Relaxed structures: I4/mmm Ba2SnO4(001) on Fm-3m SrSe(100)

5 cells of Ba2SnO4(001) on 4 of SrSe(100), with [120] along [011]; the film is strained by −4.6% and −4.6% in the plane and +3.8% along its normal. The learned potential PET-MAD placed the film on the substrate, for up to three pairs of terminations. DFT then relaxed up to 6 Å on each side of the interface, with the rest of the substrate held and the rest of the film rigid, and the same atoms of each slab alone.

The interface (30 Ba, 60 O, 24 Se, 15 Sn and 24 Sr atoms), relaxed in r2SCAN+rVV10:
153
Lattice="8.8405 0 0 0 8.8405 0 0 0 50.4" pbc="T T F"
Se 0.001 0.004 6.761
Se 4.421 0.004 6.761
Sr 2.212 2.214 6.843
Sr 6.632 2.214 6.843
Se 0.001 4.425 6.761
Se 4.421 4.425 6.761
Sr 2.212 6.634 6.843
Sr 6.632 6.634 6.843
Sr 0.005 0.005 9.88
Sr 4.425 0.005 9.88
Se 2.211 2.214 9.905
Se 6.631 2.214 9.905
Sr 0.005 4.425 9.88
Sr 4.425 4.425 9.88
Se 2.211 6.634 9.905
Se 6.631 6.634 9.905
Se 0 0 13.016
Se 4.42 0 13.016
Sr 2.21 2.21 13.016
Sr 6.63 2.21 13.016
Se 0 4.42 13.016
Se 4.42 4.42 13.016
Sr 2.21 6.63 13.016
Sr 6.63 6.63 13.016
Sr 0 0 16.142
Sr 4.42 0 16.142
Se 2.21 2.21 16.142
Se 6.63 2.21 16.142
Sr 0 4.42 16.142
Sr 4.42 4.42 16.142
Se 2.21 6.63 16.142
Se 6.63 6.63 16.142
Se 0.001 4.418 19.249
Se 4.421 4.419 19.2
Se 4.421 8.839 19.249
Sr 2.176 2.179 19.274
Sr 6.66 2.173 19.275
Sr 2.182 6.664 19.276
Sr 6.666 6.657 19.276
Se 0.001 8.839 19.296
Sr 4.42 4.418 22.147
Sr 8.838 4.415 22.277
Sr 4.424 8.839 22.277
Se 2.195 2.245 22.405
Se 6.594 2.19 22.407
Se 2.25 6.644 22.408
Se 6.65 6.59 22.409
Sr 0.009 8.837 22.847
O 0.025 8.838 25.369
Ba 6.216 0.956 25.732
O 3.639 1.737 25.741
Ba 0.99 2.65 25.731
O 7.133 3.609 25.741
O 1.773 5.227 25.744
Ba 7.911 6.186 25.733
O 5.258 7.098 25.744
Ba 2.68 7.877 25.732
Ba 4.453 4.418 25.823
O 1.784 0.873 27.707
O 7.993 1.751 27.709
O 0.907 7.084 27.707
O 7.117 7.96 27.709
Sn 3.571 1.752 27.811
O 5.342 2.66 27.831
O 2.692 3.526 27.835
Sn 7.116 3.539 27.811
Sn 1.785 5.296 27.812
O 6.208 5.309 27.833
O 3.558 6.176 27.837
Sn 5.328 7.083 27.812
Sn 0.029 8.838 27.785
O 0.03 4.418 27.915
O 4.451 8.838 27.915
Ba 6.218 0.886 29.855
O 3.531 1.762 29.939
Ba 0.918 2.649 29.855
O 7.105 3.498 29.939
Ba 4.45 4.417 29.859
O 1.794 5.337 29.94
Ba 7.982 6.186 29.855
O 5.37 7.073 29.94
Ba 2.682 7.95 29.855
O 0.03 8.838 29.895
O 6.216 0.881 32.553
Ba 3.566 1.765 32.635
O 0.912 2.649 32.553
Ba 7.102 3.533 32.635
O 4.448 4.417 32.553
Ba 1.798 5.302 32.635
O 7.985 6.185 32.553
Ba 5.334 7.07 32.635
O 2.68 7.953 32.553
Ba 0.03 8.838 32.635
O 1.796 0.881 34.685
Sn 6.216 0.881 34.685
O 7.984 1.765 34.685
Sn 0.912 2.649 34.685
O 5.332 2.649 34.685
O 2.68 3.533 34.685
O 0.028 4.417 34.685
Sn 4.448 4.417 34.685
O 6.216 5.301 34.685
O 3.564 6.185 34.685
Sn 7.985 6.185 34.685
O 0.912 7.069 34.685
Sn 2.68 7.953 34.685
O 7.1 7.953 34.685
O 4.448 8.837 34.685
Ba 3.565 1.765 36.734
Ba 7.101 3.533 36.734
Ba 1.797 5.302 36.734
Ba 5.333 7.07 36.734
Ba 0.029 8.838 36.734
O 6.216 0.881 36.819
O 0.912 2.649 36.819
O 4.448 4.417 36.819
O 7.984 6.185 36.819
O 2.68 7.953 36.819
O 0.028 -0.001 39.429
O 3.564 1.768 39.429
O 7.101 3.536 39.429
O 1.796 5.304 39.429
O 5.332 7.072 39.429
Ba 6.216 0.881 39.514
Ba 0.912 2.649 39.514
Ba 4.448 4.417 39.514
Ba 7.984 6.185 39.514
Ba 2.68 7.953 39.514
O 1.796 0.881 41.56
Sn 3.564 1.765 41.56
O 7.984 1.765 41.56
O 5.332 2.649 41.56
O 2.68 3.533 41.56
Sn 7.101 3.533 41.56
O 0.028 4.418 41.56
Sn 1.796 5.302 41.56
O 6.216 5.301 41.56
O 3.564 6.186 41.56
O 0.912 7.069 41.56
Sn 5.332 7.07 41.56
O 7.101 7.954 41.56
Sn 0.028 8.838 41.56
O 4.448 8.838 41.56
Ba 6.219 0.881 43.614
Ba 0.915 2.649 43.614
Ba 4.451 4.417 43.614
Ba 7.987 6.185 43.614
Ba 2.683 7.953 43.614
O 3.563 1.764 43.654
O 7.099 3.532 43.654
O 1.795 5.3 43.654
O 5.331 7.069 43.654
O 0.027 8.837 43.654

The strained slab of I4/mmm Ba2SnO4(001) alone (30 Ba, 60 O and 15 Sn atoms), relaxed in r2SCAN+rVV10:
105
Lattice="8.8405 0 0 0 8.8405 0 0 0 32" pbc="T T F"
O 3.566 1.764 7.026
O 7.104 3.533 7.025
O 1.798 5.301 7.026
O 5.335 7.069 7.026
O 0.031 8.837 7.025
Ba 6.22 0.881 7.079
Ba 0.916 2.649 7.079
Ba 4.452 4.417 7.079
Ba 7.988 6.185 7.079
Ba 2.683 7.953 7.079
O 1.799 0.882 9.123
Sn 3.567 1.765 9.121
O 7.986 1.765 9.122
O 5.335 2.65 9.121
O 2.683 3.533 9.121
Sn 7.103 3.533 9.121
O 0.031 4.417 9.123
Sn 1.799 5.301 9.121
O 6.219 5.301 9.122
O 3.567 6.185 9.122
O 0.916 7.07 9.123
Sn 5.335 7.069 9.121
O 7.104 7.952 9.122
Sn 0.031 8.838 9.121
O 4.451 8.838 9.123
Ba 6.219 0.881 11.172
O 3.567 1.766 11.249
Ba 0.915 2.649 11.172
O 7.103 3.533 11.249
Ba 4.451 4.417 11.172
O 1.799 5.301 11.25
Ba 7.987 6.185 11.172
O 5.335 7.069 11.249
Ba 2.683 7.953 11.172
O 0.03 8.838 11.25
O 6.217 0.88 13.868
O 0.913 2.649 13.868
O 4.449 4.417 13.868
O 7.986 6.185 13.868
O 2.681 7.953 13.868
Ba 3.567 1.765 13.951
Ba 7.104 3.533 13.951
Ba 1.799 5.301 13.951
Ba 5.335 7.069 13.951
Ba 0.031 8.837 13.951
O 1.797 0.88 16
Sn 6.217 0.88 16
O 7.985 1.765 16
Sn 0.913 2.648 16
O 5.333 2.648 16
O 2.681 3.533 16
O 0.029 4.416 16
Sn 4.449 4.417 16
O 6.217 5.301 16
O 3.565 6.184 16
Sn 7.986 6.185 16
O 0.913 7.069 16
Sn 2.681 7.953 16
O 7.101 7.953 16
O 4.449 8.837 16
Ba 3.566 1.765 18.049
Ba 7.102 3.533 18.049
Ba 1.798 5.301 18.049
Ba 5.334 7.069 18.049
Ba 0.03 8.837 18.049
O 6.217 0.88 18.134
O 0.913 2.649 18.134
O 4.449 4.417 18.134
O 7.985 6.185 18.134
O 2.681 7.953 18.134
O 3.565 1.767 20.745
O 7.102 3.535 20.745
O 1.797 5.303 20.745
O 5.333 7.071 20.745
O 0.029 8.839 20.745
Ba 6.217 0.881 20.829
Ba 0.913 2.649 20.829
Ba 4.449 4.417 20.829
Ba 7.986 6.185 20.829
Ba 2.681 7.953 20.829
O 1.797 0.881 22.876
Sn 3.565 1.765 22.876
O 7.985 1.765 22.875
O 5.333 2.649 22.876
O 2.681 3.533 22.875
Sn 7.102 3.533 22.876
O 0.029 4.417 22.876
Sn 1.797 5.301 22.876
O 6.217 5.301 22.875
O 3.565 6.185 22.876
O 0.913 7.069 22.875
Sn 5.333 7.069 22.876
O 7.101 7.953 22.876
Sn 0.029 8.837 22.876
O 4.449 8.837 22.875
Ba 6.22 0.88 24.929
Ba 0.916 2.648 24.929
Ba 4.452 4.417 24.929
Ba 7.988 6.185 24.929
Ba 2.684 7.953 24.929
O 3.564 1.764 24.97
O 7.1 3.532 24.97
O 1.796 5.3 24.97
O 5.332 7.068 24.97
O 0.028 8.836 24.97
